Relaxed surfaces of YSbWO6 (P212121)

Miller indices refer to the conventional cell with roughly a = 5.3 Å, b = 9.4 Å, c = 10.1 Å. A slab's termination, or an adsorbate's site, needn't be the most stable one. Unless it was free, the lattice is the bulk crystal's, which may come from another functional.

A (010) slab with OH added as an adsorbate (1 H, 25 O, 4 Sb, 4 W and 4 Y atoms, net moment 1 μB), relaxed in r2SCAN with the first 18 atoms held:
38
Lattice="5.3206 0 0 0 10.1146 0 0 0 23.1556" pbc="T T F"
O 4.355 5.628 6.527
Sb 2.7 8.006 6.477
O 2.177 2.255 6.603
O 4.144 0.268 7.005
O 1.611 6.449 7.081
Y 2.71 4.359 7.266
O 1.789 9.456 7.555
W 2.814 1.087 7.829
O 4.121 7.814 7.818
W 5.164 6.1 8.143
O 3.857 2.733 8.311
O 0.855 4.407 8.477
O 1.079 1.425 8.953
Y 0.002 9.436 8.996
O 3.846 5.285 9.062
O 0.487 7.244 9.425
O 3.526 0.518 9.562
Sb 5.31 2.964 9.656
O 2.977 2.858 10.988
Sb 2.364 6.99 11.108
O 0.686 9.616 11.1
O 1.279 4.943 11.448
O 3.498 8.541 11.415
Y 2.534 0.616 11.613
O 3.456 5.745 12.204
W 2.506 3.916 12.351
O 1.017 7.376 12.41
O 1.45 2.353 12.807
W 5.315 9.179 12.876
O 4.233 0.511 13.007
O 4.223 3.664 13.243
Y 5.173 5.91 13.582
O 1.42 9.827 13.641
O 4.596 7.98 14.047
O 1.568 4.401 14.065
Sb 0.269 2.89 14.491
O 4.911 4.709 15.555
H 4.059 4.602 15.991

A (010) slab with OH added as an adsorbate (1 H, 25 O, 4 Sb, 4 W and 4 Y atoms, net moment 1 μB), relaxed in r2SCAN with the first 18 atoms held:
38
Lattice="5.3206 0 0 0 10.1146 0 0 0 23.1556" pbc="T T F"
O 4.355 5.628 6.527
Sb 2.7 8.006 6.477
O 2.177 2.255 6.603
O 4.144 0.268 7.005
O 1.611 6.449 7.081
Y 2.71 4.359 7.266
O 1.789 9.456 7.555
W 2.814 1.087 7.829
O 4.121 7.814 7.818
W 5.164 6.1 8.143
O 3.857 2.733 8.311
O 0.855 4.407 8.477
O 1.079 1.425 8.953
Y 0.002 9.436 8.996
O 3.846 5.285 9.062
O 0.487 7.244 9.425
O 3.526 0.518 9.562
Sb 5.31 2.964 9.656
Sb 2.385 6.927 11.01
O 3.056 2.842 11.132
O 0.691 9.61 11.117
O 3.528 8.463 11.281
Y 2.578 0.539 11.606
O 1.183 4.874 11.621
O 3.476 5.639 12.023
O 1.089 7.347 12.353
W 2.517 3.871 12.495
O 1.585 2.167 12.911
W 0.014 9.071 12.88
O 4.199 0.346 13.035
Y 5.229 5.744 13.349
O 3.965 3.845 13.607
O 1.379 9.748 13.733
O 4.607 7.791 13.952
O 1.377 4.26 14.179
Sb 0.872 2.357 14.756
H 3.264 2.557 15.211
O 2.549 2.127 15.702

A (010) slab (24 O, 4 Sb, 4 W and 4 Y atoms), relaxed in r2SCAN with the first 18 atoms held:
36
Lattice="5.3206 0 0 0 10.1146 0 0 0 23.1556" pbc="T T F"
O 4.355 5.628 6.527
Sb 2.7 8.006 6.477
O 2.177 2.255 6.603
O 4.144 0.268 7.005
O 1.611 6.449 7.081
Y 2.71 4.359 7.266
O 1.789 9.456 7.555
W 2.814 1.087 7.829
O 4.121 7.814 7.818
W 5.164 6.1 8.143
O 3.857 2.733 8.311
O 0.855 4.407 8.477
O 1.079 1.425 8.953
Y 0.002 9.436 8.996
O 3.846 5.285 9.062
O 0.487 7.244 9.425
O 3.526 0.518 9.562
Sb 5.31 2.964 9.656
Sb 2.646 7.154 11.003
O 0.865 9.595 11.095
O 3.146 2.874 11.231
O 1.184 4.834 11.594
Y 2.66 0.681 11.66
O 3.738 8.692 11.705
O 3.514 5.71 12.181
O 1.197 7.384 12.35
W 2.501 4.017 12.512
O 1.457 2.303 12.834
W 0.151 9.03 12.829
O 4.447 0.661 13.1
Y 0.047 5.758 13.392
O 4.268 3.668 13.576
O 1.48 9.852 13.652
O 1.69 4.486 14.129
O 4.836 7.863 14.056
Sb 0.038 2.111 14.178

A (010) slab (24 O, 4 Sb, 4 W and 4 Y atoms), relaxed in HSE06+D4 with the first 18 atoms held:
36
Lattice="5.3206 0 0 0 10.1146 0 0 0 23.1556" pbc="T T F"
O 4.355 5.628 6.527
Sb 2.7 8.006 6.477
O 2.177 2.255 6.603
O 4.144 0.268 7.005
O 1.611 6.449 7.081
Y 2.71 4.359 7.266
O 1.789 9.456 7.555
W 2.814 1.087 7.829
O 4.121 7.814 7.818
W 5.164 6.1 8.143
O 3.857 2.733 8.311
O 0.855 4.407 8.477
O 1.079 1.425 8.953
Y 0.002 9.436 8.996
O 3.846 5.285 9.062
O 0.487 7.244 9.425
O 3.526 0.518 9.562
Sb 5.31 2.964 9.656
Sb 2.651 7.151 10.958
O 0.877 9.585 11.063
O 3.147 2.864 11.189
O 1.201 4.83 11.526
Y 2.659 0.675 11.625
O 3.75 8.685 11.655
O 3.513 5.701 12.124
O 1.207 7.383 12.3
W 2.506 4.013 12.445
O 1.448 2.303 12.756
W 0.151 9.02 12.776
O 4.449 0.651 13.034
Y 0.056 5.748 13.302
O 4.266 3.665 13.499
O 1.46 9.846 13.608
O 1.687 4.473 14.047
O 4.842 7.844 13.981
Sb 0.036 2.11 14.091
